Relaxed structures from a DFT study of the aqueous equilibrium [Cd(C2H3N3)(H2O)5]²⁺ ⇌ [Cd(C2H2N3)(H2O)5]⁺ + H⁺; ligand, in any protonation state: 1,2,4-triazole

They can include metastable forms and fragments. Learned potentials proposed many of the starting structures.

A dissolved species (2 C, 1 Cd, 13 H, 3 N and 5 O atoms, charge +2, singlet), relaxed in B3LYP-D4 in a continuum of water:
24
pbc="F F F"
Cd 0.329 -0.532 0.736
C -1.477 1.375 -2.687
N -0.685 2.442 -2.395
C 0.022 2.102 -1.294
N -0.325 0.885 -0.934
N -1.271 0.421 -1.811
H -2.17 1.34 -3.526
H 0.753 2.738 -0.799
O 2.165 -1.397 -0.481
O 0.877 -2.183 2.287
O -1.212 -1.964 -0.399
O -1.269 0.117 2.348
O 1.76 1.028 1.761
H -0.633 3.326 -2.904
H 2.363 -0.84 -1.251
H 1.97 -2.274 -0.851
H 1.3 -2.958 1.882
H 0.1 -2.532 2.753
H -1.992 -2.174 0.139
H -1.525 -1.321 -1.079
H -2.049 -0.462 2.34
H -1.615 1.006 2.167
H 2.624 1.075 1.32
H 1.96 0.781 2.679

A dissolved species (2 C, 1 Cd, 11 H, 3 N and 4 O atoms, charge +2, singlet), relaxed in B3LYP-D4 in a continuum of water:
21
pbc="F F F"
Cd -0.359 -0.475 -0.476
C 2.175 1.11 0.788
N 0.876 0.711 0.937
C 0.506 1.203 2.12
N 1.544 1.859 2.638
N 2.612 1.814 1.812
H 2.784 0.871 -0.082
H -0.465 1.099 2.6
O -2.272 -0.341 0.866
O -0.706 -2.736 -0.457
O 1.42 -0.939 -1.916
O -1.484 0.562 -2.183
H -1.235 0.233 -3.063
H -1.639 -2.988 -0.356
H 1.939 -0.148 -2.139
H -3.064 -0.716 0.448
H 1.589 2.35 3.533
H 1.142 -1.311 -2.769
H -2.513 0.573 1.094
H -2.448 0.454 -2.131
H -0.402 -3.184 -1.264

A dissolved species (2 C, 1 Cd, 13 H, 3 N and 5 O atoms, charge +2, singlet), relaxed in B3LYP-D4 in a continuum of water:
24
pbc="F F F"
Cd -0.422 -0.61 -0.538
C 1.608 2.585 1.526
N 2.136 1.615 2.321
C 1.636 0.441 1.871
N 0.841 0.688 0.852
N 0.82 2.041 0.63
H 1.821 3.647 1.635
H 1.862 -0.536 2.292
O 1.385 -1.014 -1.999
O -2.313 -0.451 0.873
O 0.061 -2.675 0.463
O -0.826 1.524 -1.544
O -1.763 -1.63 -2.152
H 2.781 1.745 3.101
H 1.093 -1.215 -2.904
H 1.956 -0.233 -2.088
H -3.15 -0.545 0.39
H -2.365 0.421 1.298
H -0.709 -3.061 0.913
H 0.343 -3.348 -0.178
H -0.335 2.08 -0.892
H -1.754 1.799 -1.476
H -2.381 -2.277 -1.773
H -2.324 -0.991 -2.622

A dissolved species (2 C, 1 Cd, 13 H, 3 N and 5 O atoms, charge +2, singlet), relaxed in B3LYP-D4 in a continuum of water:
24
pbc="F F F"
Cd 0.005 0.9 0.03
C 0.132 -2.212 -1.171
N 0.265 -3.468 -0.688
C 0.354 -3.351 0.665
N 0.279 -2.087 1.004
N 0.139 -1.372 -0.158
H 0.036 -1.953 -2.223
H 0.47 -4.194 1.344
O -2.356 0.879 0.198
O 0.303 0.35 2.338
O -0.26 1.389 -2.249
O 2.341 1.146 -0.22
O -0.004 3.158 0.606
H 0.292 -4.331 -1.233
H -2.699 1.636 0.699
H -2.674 0.096 0.676
H 0.295 -0.633 2.248
H -0.479 0.569 2.87
H 0.319 2.111 -2.545
H -1.16 1.682 -2.467
H 2.609 2.065 -0.381
H 2.682 0.646 -0.98
H -0.658 3.671 0.101
H -0.233 3.304 1.539

A dissolved species (2 C, 1 Cd, 15 H, 3 N and 6 O atoms, charge +2, singlet), relaxed in B3LYP-D4 in a continuum of water:
27
pbc="F F F"
Cd -0.619 0.038 -0.222
C 2.311 1.207 0.65
N 1.418 0.178 0.737
C 2.033 -0.735 1.488
N 3.233 -0.258 1.825
N 3.431 0.972 1.304
H 2.12 2.127 0.099
H 1.646 -1.706 1.788
O 0.044 1.021 -2.333
O -1.873 0.368 1.836
O -2.604 -0.312 -1.375
O 0.422 -1.882 -1.647
O -0.915 2.456 -0.033
O -0.96 -2.202 0.697
H -1.89 -2.476 0.72
H -2.815 0.425 -1.973
H 0.527 1.852 -2.201
H -2.259 -0.457 2.173
H -1.19 2.725 0.858
H 1.387 -1.815 -1.713
H 0.111 -1.952 -2.564
H 3.949 -0.712 2.395
H -3.367 -0.381 -0.778
H -2.623 0.976 1.74
H 0.667 0.438 -2.796
H -1.616 2.784 -0.618
H -0.568 -2.679 -0.057

A dissolved species (2 C, 1 Cd, 13 H, 3 N and 5 O atoms, charge +2, singlet), relaxed in B3LYP-D4 in a continuum of water:
24
pbc="F F F"
Cd 0.073 -0.281 0.935
C 0.843 0.497 -3.239
N -0.488 0.762 -3.339
C -1.003 0.594 -2.099
N -0.03 0.243 -1.286
N 1.138 0.18 -2.001
H 1.539 0.546 -4.074
H -2.05 0.728 -1.834
O -0.344 -2.592 0.669
O 0.587 1.905 1.688
O -2.23 0.032 1.304
O 0.467 -0.842 3.161
O 2.348 -0.675 0.347
H 2.956 -0.065 0.793
H -0.195 2.363 2.039
H -0.065 -1.599 3.458
H -2.554 0.865 0.922
H -0.999 1.034 -4.18
H 0.241 -2.989 0.003
H 0.25 -0.121 3.774
H -2.453 0.084 2.248
H -1.243 -2.761 0.344
H 2.311 -0.376 -0.593
H 0.901 2.469 0.961

A dissolved species (2 C, 1 Cd, 13 H, 3 N and 5 O atoms, charge +2, singlet), relaxed in B3LYP-D4 in a continuum of water:
24
pbc="F F F"
Cd -0.641 -0.249 0.049
C 1.945 0.774 -1.702
N 1.372 0.65 -0.469
C 2.269 1.166 0.369
N 3.322 1.574 -0.343
N 3.138 1.334 -1.66
H 1.47 0.444 -2.624
H 2.184 1.253 1.451
O -1.819 1.771 -0.271
O -2.737 -1.172 0.57
O 0.28 -2.411 0.326
O -0.411 0.225 2.358
O -1.124 -0.794 -2.199
H 4.178 2.011 0
H -2.677 1.784 0.183
H -1.341 2.545 0.07
H -2.956 -1.928 0.001
H -2.772 -1.52 1.477
H -0.209 -2.96 0.961
H 1.189 -2.38 0.666
H -0.297 -0.578 2.893
H -1.197 0.661 2.725
H -1.984 -0.448 -2.49
H -1.18 -1.754 -2.339

A dissolved species with 12 outer waters (2 C, 1 Cd, 37 H, 3 N and 17 O atoms, charge +2, singlet), relaxed in B3LYP-D4 in a continuum of water:
60
pbc="F F F"
Cd 0.368 0.682 -0.166
C 3.171 0.686 -1.892
N 2.476 1.208 -0.841
C 3.294 2.118 -0.321
N 4.423 2.128 -1.036
N 4.366 1.224 -2.039
H 2.783 -0.097 -2.541
H 3.102 2.759 0.537
O -0.25 2.99 -0.475
O -1.781 0.215 0.591
O 0.95 -1.594 0.079
O 0.935 1.082 2.103
O -0.295 0.402 -2.44
H 5.249 2.709 -0.895
H -1.235 3.003 -0.497
H 0.056 3.169 -1.398
H -2.148 -0.537 0.057
H -1.705 -0.074 1.534
H 0.541 -2.043 0.862
H 1.935 -1.676 0.206
H 0.233 0.649 2.643
H 0.856 2.063 2.227
H -1.262 0.581 -2.547
H -0.198 -0.561 -2.611
O 0.714 2.949 -3.034
H 0.454 2.003 -3.055
H 0.208 3.368 -3.746
O -2.726 -1.583 -1.204
H -2.991 -0.847 -1.798
H -1.912 -1.962 -1.61
O -4.151 -3.352 0.302
H -4.676 -2.846 0.94
H -3.717 -2.674 -0.271
O 3.606 -1.68 0.501
H 3.651 -1.03 1.249
H 3.914 -2.52 0.872
O 0.828 3.772 1.928
H 0.416 3.671 1.038
H 0.195 4.288 2.449
O -1.094 -0.469 3.115
H -0.788 -1.397 2.946
H -1.628 -0.489 3.923
O -0.164 -2.837 2.238
H 0.482 -3.319 2.777
H -0.851 -3.508 1.97
O -2.939 2.455 -0.396
H -3.657 2.898 0.081
H -2.679 1.669 0.145
O -0.26 -2.334 -2.209
H 0.288 -2.237 -1.39
H 0.057 -3.123 -2.672
O -2.995 0.82 -2.589
H -3.144 1.516 -1.905
H -3.429 1.128 -3.399
O -2.05 -4.609 1.516
H -1.725 -5.249 0.864
H -2.822 -4.165 1.079
O 3.519 0.213 2.456
H 3.616 -0.131 3.356
H 2.583 0.524 2.396

A dissolved species with 12 outer waters (2 C, 1 Cd, 37 H, 3 N and 17 O atoms, charge +2, singlet), relaxed in B3LYP-D4 in a continuum of water:
60
pbc="F F F"
Cd 0.166 -1.021 0.535
C 1.786 0.897 4.089
N 2.491 -0.253 4.238
C 2.099 -1.061 3.228
N 1.196 -0.436 2.501
N 0.996 0.808 3.041
H 1.87 1.756 4.752
H 2.476 -2.067 3.052
O 2.008 -1.746 -0.747
O -1.973 -0.775 1.59
O 0.154 -3.312 1.086
O 0.411 1.317 0.124
O -1.047 -1.266 -1.455
H 3.197 -0.468 4.981
H 1.673 -2.565 -1.16
H 2.209 -1.143 -1.509
H -2.633 -0.645 0.87
H -1.962 0.083 2.082
H -0.662 -3.488 1.615
H 0.044 -3.753 0.216
H 0.672 1.664 0.995
H -0.513 1.665 -0.02
H -1.968 -0.954 -1.292
H -0.712 -0.702 -2.204
O -2.047 -3.281 2.702
H -2.858 -3.747 2.451
H -2.172 -2.353 2.39
O -2.113 2.188 -0.029
H -2.124 3.071 -0.477
H -2.151 2.322 0.939
O -3.381 -0.104 -0.659
H -4.317 -0.081 -0.907
H -3.083 0.832 -0.535
O 4.366 -0.874 6.182
H 5.129 -0.274 6.197
H 4.014 -0.844 7.086
O 2.041 2.478 -1.792
H 2.373 1.666 -2.233
H 1.511 2.116 -1.045
O -1.191 -0.678 -5.925
H -0.638 -1.364 -6.334
H -2.063 -1.093 -5.835
O 0.116 -3.778 -1.632
H -0.474 -3.003 -1.76
H -0.191 -4.462 -2.245
O 2.428 -0.083 -2.857
H 3.011 -0.387 -3.569
H 1.514 -0.04 -3.242
O -0.195 2.979 -3.242
H 0.675 2.9 -2.763
H 0.008 3.432 -4.076
O -1.67 1.707 2.71
H -2.059 1.939 3.567
H -0.709 1.55 2.882
O -1.947 4.369 -1.628
H -1.296 3.942 -2.238
H -1.489 5.146 -1.272
O -0.167 0.201 -3.53
H -0.54 -0.107 -4.391
H -0.292 1.178 -3.498

A dissolved species with 12 outer waters (2 C, 1 Cd, 39 H, 3 N and 18 O atoms, charge +2, singlet), relaxed in B3LYP-D4 in a continuum of water:
63
pbc="F F F"
Cd -0.368 0.504 0.158
C -1.331 1.963 2.955
N -0.503 1.053 2.37
C 0.249 0.6 3.373
N -0.121 1.215 4.498
N -1.125 2.086 4.253
H -2.083 2.531 2.411
H 1.039 -0.144 3.309
O 2 0.898 0.361
O -0.345 -0.437 -1.954
O -0.056 -1.746 0.893
O -2.676 0.838 0.008
O -3.855 -1.595 0.064
O -0.304 2.758 -0.672
H 0.264 1.088 5.459
H 2.028 1.807 0.748
H 2.477 0.948 -0.501
H -0.437 0.22 -2.69
H 0.54 -0.877 -2.046
H -0.152 -2.505 0.267
H 0.876 -1.781 1.228
H -2.858 1.337 -0.818
H -3.181 -0.016 -0.034
H -3.369 -1.867 0.878
H -3.351 -1.982 -0.686
H -1.178 2.902 -1.097
H 0.345 2.817 -1.416
O -2.64 2.513 -2.175
H -3.277 3.135 -2.556
H -2.088 2.181 -2.922
O 1.65 -4.245 -2.495
H 0.851 -4.258 -1.914
H 1.319 -4.424 -3.389
O -2.246 -2.388 -2.07
H -2.554 -2.556 -2.973
H -1.6 -1.639 -2.129
O -2.358 -2.038 2.364
H -2.376 -2.92 2.765
H -1.466 -1.962 1.949
O 1.557 3.422 1.324
H 0.796 3.446 0.706
H 2.13 4.153 1.047
O 3.177 0.818 -2.13
H 2.917 -0.127 -2.241
H 4.139 0.855 -2.238
O -0.72 1.479 -3.833
H -0.71 1.281 -4.782
H 0.085 2.023 -3.648
O 2.076 -1.644 -1.869
H 2.004 -2.58 -2.194
H 2.17 -1.722 -0.905
O 1.419 2.773 -2.806
H 1.855 3.576 -3.126
H 2.133 2.109 -2.642
O 2.514 -1.429 1.698
H 3.21 -1.937 1.253
H 2.499 -0.55 1.25
O -0.456 -3.919 -0.769
H -1.194 -3.512 -1.291
H -0.845 -4.67 -0.297
O 0.866 0.927 7.096
H 0.847 0.017 7.434
H 1.793 1.201 7.188

A dissolved species (2 C, 1 Cd, 10 H, 3 N and 4 O atoms, charge +1, singlet), relaxed in B3LYP-D4 in a continuum of water:
20
pbc="F F F"
Cd -0.535 0.466 0.053
C 2.466 -2.487 -0.019
N 3.277 -1.598 -0.642
C 2.5 -0.508 -0.729
N 1.291 -0.712 -0.195
N 1.264 -1.997 0.268
H 2.757 -3.508 0.23
H 2.794 0.442 -1.177
O -1.31 -1.607 0.991
O 0.13 2.559 -0.756
O -2.271 0.471 -1.451
O -1.3 1.568 1.914
H -1.472 -1.538 1.945
H -0.422 -2.053 0.895
H 0.749 2.483 -1.502
H -0.61 3.089 -1.096
H -2.623 1.361 -1.622
H -3.034 -0.055 -1.158
H -1.576 2.483 1.735
H -2.074 1.14 2.316

A dissolved species (2 C, 1 Cd, 8 H, 3 N and 3 O atoms, charge +1, singlet), relaxed in B3LYP-D4 in a continuum of water:
17
pbc="F F F"
Cd -1.3 -0.128 0.397
C 0.228 1.039 -2.206
N 0.301 0.659 -0.895
C 1.578 0.845 -0.559
N 2.222 1.312 -1.629
N 1.387 1.443 -2.683
H -0.688 1.01 -2.794
H 2.038 0.657 0.409
O -0.133 0.174 2.417
O -0.651 -2.381 0.243
O -3.365 0.077 0.618
H 3.21 1.559 -1.704
H -0.723 0.414 3.15
H 0.309 -0.642 2.707
H 0.307 -2.499 0.36
H -1.06 -2.944 0.92
H -3.66 -0.596 1.25

A dissolved species (2 C, 1 Cd, 8 H, 3 N and 3 O atoms, charge +1, singlet), relaxed in B3LYP-D4 in a continuum of water:
17
pbc="F F F"
Cd -0.418 0.954 -1.279
C 0.418 -2.233 1.409
N 1.634 -2.293 0.8
C 1.633 -1.337 -0.154
N 0.467 -0.725 -0.125
N -0.304 -1.286 0.86
H 0.111 -2.883 2.226
H 2.461 -1.12 -0.826
O -2.349 0.363 -0.041
O -0.605 1.641 -3.235
O 0.233 2.639 0.212
H -2.673 1.088 0.517
H -0.265 3.465 0.099
H -0.893 2.565 -3.195
H -1.939 -0.288 0.574
H 0.09 2.381 1.138
H 2.399 -2.932 1.02

A dissolved species (2 C, 1 Cd, 12 H, 3 N and 5 O atoms, charge +1, singlet), relaxed in B3LYP-D4 in a continuum of water:
23
pbc="F F F"
Cd 0.381 -0.561 -0.131
C -2.411 0.859 0.977
N -2.969 2.077 1.083
C -2.015 2.88 0.556
N -0.935 2.219 0.147
N -1.197 0.907 0.422
H -2.876 -0.074 1.298
H -2.108 3.963 0.467
O -0.484 -1.025 -2.305
O 1.596 -0.638 1.92
O -0.622 -2.562 0.63
O 2.219 -1.783 -0.915
O 1.434 1.487 -0.904
H 0.098 -1.608 -2.82
H -0.565 -0.217 -2.838
H 2.355 -0.032 1.903
H 1.049 -0.328 2.661
H -0.017 -3.32 0.571
H -1.389 -2.811 0.089
H 2.672 -1.325 -1.643
H 2.895 -1.893 -0.227
H 2.206 1.727 -0.369
H 0.684 2.059 -0.572

A dissolved species (2 C, 1 Cd, 12 H, 3 N and 5 O atoms, charge +1, singlet), relaxed in B3LYP-D4 in a continuum of water:
23
pbc="F F F"
Cd 0.379 -0.518 -0.301
C -2.395 1.242 0.199
N -2.888 2.153 1.055
C -1.853 2.342 1.907
N -0.785 1.606 1.612
N -1.141 0.893 0.502
H -2.935 0.821 -0.649
H -1.878 3.026 2.757
O -0.833 -1.408 -2.127
O 1.581 0.311 1.638
O -0.234 -2.408 1.019
O 2.129 -1.95 -0.9
O 1.473 1.017 -1.764
H -0.993 -0.737 -2.811
H -0.337 -2.11 -2.578
H 2.341 0.857 1.386
H 0.853 0.954 1.875
H -0.58 -3.137 0.479
H -0.957 -2.185 1.627
H 2.705 -2.161 -0.147
H 2.717 -1.556 -1.565
H 1.193 1.928 -1.574
H 2.436 1.021 -1.638

A dissolved species (2 C, 1 Cd, 12 H, 3 N and 5 O atoms, charge +1, singlet), relaxed in B3LYP-D4 in a continuum of water:
23
pbc="F F F"
Cd 0.334 -0.578 -0.148
C -2.392 0.89 1.064
N -2.952 2.11 1.131
C -2.047 2.881 0.483
N -0.994 2.2 0.04
N -1.222 0.908 0.419
H -2.823 -0.022 1.478
H -2.157 3.956 0.332
O -0.652 -1.209 -2.221
O 1.595 -0.384 1.868
O -0.529 -2.6 0.704
O 2.185 -1.759 -0.962
O 1.291 1.418 -1.16
H 0.016 -1.41 -2.897
H -1.177 -0.482 -2.596
H 2.549 -0.311 1.701
H 1.362 0.428 2.348
H 0.008 -2.956 1.431
H -0.543 -3.303 0.033
H 2.596 -2.316 -0.28
H 2.893 -1.165 -1.261
H 0.561 2.002 -0.804
H 2.098 1.7 -0.703

A dissolved species (2 C, 1 Cd, 10 H, 3 N and 4 O atoms, charge +1, singlet), relaxed in B3LYP-D4 in a continuum of water:
20
pbc="F F F"
Cd 0.738 0.093 0.152
C -3.307 0.324 -0.985
N -3.64 0.312 0.328
C -2.445 0.238 0.932
N -1.441 0.205 0.049
N -1.997 0.261 -1.198
H -4.031 0.38 -1.798
H -2.283 0.207 2.01
O 0.499 0.308 -2.233
O 2.332 1.737 0.097
O 2.022 -1.802 -0.103
O 1.123 0.053 2.459
H 0.779 -0.49 -2.71
H -0.498 0.268 -2.196
H 2.734 1.836 -0.782
H 3.073 1.568 0.702
H 1.873 -2.457 0.6
H 1.834 -2.271 -0.933
H 2.044 -0.155 2.688
H 0.59 -0.617 2.919

A dissolved species (2 C, 1 Cd, 10 H, 3 N and 4 O atoms, charge +1, singlet), relaxed in B3LYP-D4 in a continuum of water:
20
pbc="F F F"
Cd 0.844 0.942 0.542
C -0.797 -2.082 -2.03
N -1.156 -2.706 -0.875
C -0.727 -1.916 0.134
N -0.135 -0.861 -0.385
N -0.177 -0.961 -1.752
H -1.005 -2.472 -3.025
H -0.855 -2.129 1.193
O 2.719 1.676 1.182
O -0.138 0.394 2.686
O 1.08 1.505 -1.84
O -0.939 2.481 0.456
H 2.727 1.673 2.151
H 0.357 -0.311 3.135
H -0.977 3.064 1.232
H 2.011 1.512 -2.111
H -1.649 -3.595 -0.785
H -0.853 3.079 -0.304
H -1.039 0.043 2.593
H 0.707 0.665 -2.197

A dissolved species (2 C, 1 Cd, 10 H, 3 N and 4 O atoms, charge +1, singlet), relaxed in B3LYP-D4 in a continuum of water:
20
pbc="F F F"
Cd -0.587 -0.943 -0.791
C 1.84 0.731 2.329
N 2.438 1.43 1.326
C 1.824 1.056 0.182
N 0.896 0.17 0.478
N 0.902 -0.038 1.833
H 2.116 0.814 3.379
H 2.065 1.431 -0.81
O -0.982 -2.678 -1.924
O -1.087 -1.921 1.414
O -2.489 0.418 -0.424
O -0.025 0.585 -2.593
H 3.199 2.104 1.416
H -0.735 -2.497 -2.843
H -1.984 -1.699 1.707
H -0.486 -1.344 1.94
H -3.111 0.395 -1.17
H -3.003 0.114 0.341
H -0.272 1.501 -2.388
H -0.516 0.37 -3.403

A dissolved species (2 C, 1 Cd, 10 H, 3 N and 4 O atoms, charge +1, singlet), relaxed in B3LYP-D4 in a continuum of water:
20
pbc="F F F"
Cd -0.996 -0.421 0.504
C 1.993 0.808 0.128
N 1.097 -0.161 -0.224
C 1.748 -0.913 -1.111
N 2.971 -0.404 -1.271
N 3.148 0.688 -0.495
H 1.777 1.598 0.845
H 1.372 -1.793 -1.63
O -1.578 -1.182 -1.74
O -1.952 1.657 -0.099
O -2.368 -1.783 1.354
O -0.389 0.846 2.501
H -1.351 -0.535 -2.427
H -2.345 -1.675 2.316
H -2.237 1.67 -1.028
H 0.357 0.44 2.971
H 3.716 -0.746 -1.88
H -2.533 -1.325 -1.838
H -1.116 0.846 3.145
H -1.315 2.386 -0.022

A dissolved species with 12 outer waters (2 C, 1 Cd, 36 H, 3 N and 17 O atoms, charge +1, singlet), relaxed in B3LYP-D4 in a continuum of water:
59
pbc="F F F"
Cd -0.366 -0.751 -0.183
C -2.953 0.958 0.954
N -3.564 2.148 0.795
C -2.972 2.645 -0.312
N -2.052 1.827 -0.818
N -2.049 0.734 0.005
H -3.156 0.257 1.763
H -3.216 3.61 -0.757
O -1.143 -1.608 -2.228
O 0.694 0.158 1.794
O -1.213 -2.536 1.102
O 1.601 -2.057 -0.216
O 0.65 1.078 -1.435
H -0.412 -1.89 -2.842
H -1.596 -0.856 -2.687
H 1.445 0.68 1.418
H 0.141 0.811 2.296
H -0.476 -2.776 1.699
H -1.291 -3.27 0.44
H 1.707 -2.307 0.731
H 2.415 -1.549 -0.468
H -0.128 1.677 -1.428
H 1.313 1.445 -0.798
O 0.878 -2.416 -3.828
H 1.479 -1.649 -3.691
H 1.195 -3.124 -3.226
O 2.276 -0.068 -3.303
H 2.563 0.511 -4.025
H 1.616 0.449 -2.78
O -0.687 2.06 3.146
H -1.541 1.882 3.615
H -0.11 2.455 3.816
O -4.921 3.035 2.975
H -4.805 3.992 3.067
H -4.479 2.795 2.104
O -2.265 0.621 -3.349
H -2.145 1.193 -2.55
H -1.668 0.992 -4.016
O -1.437 -4.175 -1.073
H -1.584 -3.349 -1.58
H -0.507 -4.401 -1.293
O 3.986 3.784 1.049
H 4.741 3.637 1.641
H 4.366 4.237 0.28
O 3.713 -0.578 -1.054
H 3.379 -0.398 -1.967
H 4.592 -0.975 -1.152
O 1.253 -2.404 2.487
H 1.13 -1.424 2.495
H 1.808 -2.625 3.249
O -3.076 1.592 4.409
H -3.072 1.865 5.339
H -3.769 2.152 3.976
O 2.606 1.494 0.392
H 3.14 2.293 0.614
H 3.206 0.845 -0.037
O 1.288 -4.262 -1.772
H 1.501 -3.525 -1.147
H 1.969 -4.938 -1.636

A dissolved species with 12 outer waters (2 C, 1 Cd, 38 H, 3 N and 18 O atoms, charge +1, singlet), relaxed in B3LYP-D4 in a continuum of water:
62
pbc="F F F"
Cd -0.391 -0.101 -0.147
C -3.259 1.45 0.253
N -3.798 2.57 0.769
C -2.718 3.2 1.281
N -1.58 2.53 1.103
N -1.939 1.393 0.434
H -3.816 0.666 -0.26
H -2.755 4.162 1.795
O -0.418 -0.054 -2.536
O 0.551 2.692 2.989
O -0.495 -1.06 2.034
O 1.701 -1.065 -0.199
O 0.868 2.064 -0.292
H 0.156 0.697 -2.829
H 0.026 -0.864 -2.887
H 1.374 2.77 2.467
H -0.176 2.64 2.317
H 0.11 -0.662 2.71
H -0.326 -2.031 2.033
H 2.236 -0.841 0.604
H 2.223 -0.772 -0.995
H 0.176 2.609 0.135
H 1.667 2.163 0.284
O -1.773 -1.969 -0.69
H -2.327 -2.377 0.025
H -2.377 -1.687 -1.416
O 1.422 1.893 -2.932
H 1.259 2.182 -2.004
H 1.426 2.696 -3.502
O -3.067 -0.734 -2.778
H -2.166 -0.349 -2.882
H -3.224 -1.234 -3.593
O 0.526 -3.489 -0.87
H -0.366 -3.072 -0.919
H 1.092 -2.744 -0.565
O 3.085 -0.332 2.032
H 2.46 -0.25 2.794
H 3.845 -0.842 2.351
O -3.029 -3.225 1.363
H -3.189 -2.47 1.974
H -2.161 -3.582 1.647
O 2.932 2.33 1.437
H 3.746 2.801 1.204
H 3.192 1.401 1.649
O 1.105 0.199 3.801
H 1.016 0.068 4.756
H 0.859 1.148 3.609
O -3.099 -0.897 2.901
H -3.113 -1.028 3.861
H -2.142 -0.858 2.66
O 0.973 -2.281 -3.373
H 0.773 -2.773 -4.183
H 0.847 -2.911 -2.627
O -0.295 -3.804 1.813
H 0.199 -4.393 2.402
H 0.099 -3.913 0.919
O 2.918 -0.416 -2.528
H 2.374 -1.087 -2.992
H 2.494 0.441 -2.761
O 1.443 4.078 -4.624
H 0.648 4.631 -4.559
H 2.178 4.69 -4.466
